Relaxed crystal structures

Th3CoNi2In3 (P-62m), no spin, relaxed in r2SCAN:
{"group": "P-62m", "cell": {"a": 7.324, "c": 4.138}, "sites": [["Th", "3f", 0.4116, 0, 0], ["Co", "1a", 0, 0, 0], ["Ni", "2d", "1/3", "2/3", 0.5], ["In", "3g", 0.7575, 0, 0.5]]}

Th3Ni2CuIn3 (P-62m), relaxed in r2SCAN:
{"group": "P-62m", "cell": {"a": 7.341, "c": 4.204}, "sites": [["Th", "3f", 0.4241, 0, 0], ["Cu", "1a", 0, 0, 0], ["Ni", "2d", "1/3", "2/3", 0.5], ["In", "3g", 0.7554, 0, 0.5]]}

Th3Ni2PdIn3 (P-62m), no spin, relaxed in r2SCAN:
{"group": "P-62m", "cell": {"a": 7.374, "c": 4.219}, "sites": [["Th", "3f", 0.4217, 0, 0], ["Pd", "1a", 0, 0, 0], ["Ni", "2d", "1/3", "2/3", 0.5], ["In", "3g", 0.7505, 0, 0.5]]}

Th3CoNi2Al3 (P-62m), relaxed in r2SCAN:
{"group": "P-62m", "cell": {"a": 6.985, "c": 4.084}, "sites": [["Th", "3f", 0.4178, 0, 0], ["Co", "1a", 0, 0, 0], ["Ni", "2d", "1/3", "2/3", 0.5], ["Al", "3g", 0.7746, 0, 0.5]]}

Th3Ni2RuAl3 (P-62m), relaxed in r2SCAN:
{"group": "P-62m", "cell": {"a": 6.968, "c": 4.21}, "sites": [["Th", "3f", 0.4229, 0, 0], ["Ru", "1a", 0, 0, 0], ["Ni", "2d", "1/3", "2/3", 0.5], ["Al", "3g", 0.7707, 0, 0.5]]}

Th3Ni2RhAl3 (P-62m), no spin, relaxed in r2SCAN:
{"group": "P-62m", "cell": {"a": 7.031, "c": 4.15}, "sites": [["Th", "3f", 0.4265, 0, 0], ["Rh", "1a", 0, 0, 0], ["Ni", "2d", "1/3", "2/3", 0.5], ["Al", "3g", 0.7703, 0, 0.5]]}

Th3CoNi2Ga3 (P-62m), relaxed in r2SCAN:
{"group": "P-62m", "cell": {"a": 6.974, "c": 4.037}, "sites": [["Th", "3f", 0.4145, 0, 0], ["Co", "1a", 0, 0, 0], ["Ni", "2d", "1/3", "2/3", 0.5], ["Ga", "3g", 0.7698, 0, 0.5]]}

Th2NiPt (Amm2), relaxed in r2SCAN:
{"group": "Amm2", "cell": {"a": 4.364, "b": 3.861, "c": 11.102}, "sites": [["Th", "2a", 0, 0, 0.14], ["Th", "2b", 0.5, 0, 0.8688], ["Ni", "2a", 0, 0, 0.4085], ["Pt", "2b", 0.5, 0, 0.5899]]}

YTh2Ni3Al3 (Amm2), no spin, relaxed in r2SCAN:
{"group": "Amm2", "cell": {"a": 3.987, "b": 12.284, "c": 6.944}, "sites": [["Y", "2a", 0, 0, 0.42], ["Th", "4d", 0, 0.2117, 0.7909], ["Ni", "2a", 0, 0, -0.002], ["Ni", "4e", 0.5, 0.3268, 0.0081], ["Al", "2b", 0.5, 0, 0.7687], ["Al", "4e", 0.5, 0.3893, 0.62]]}
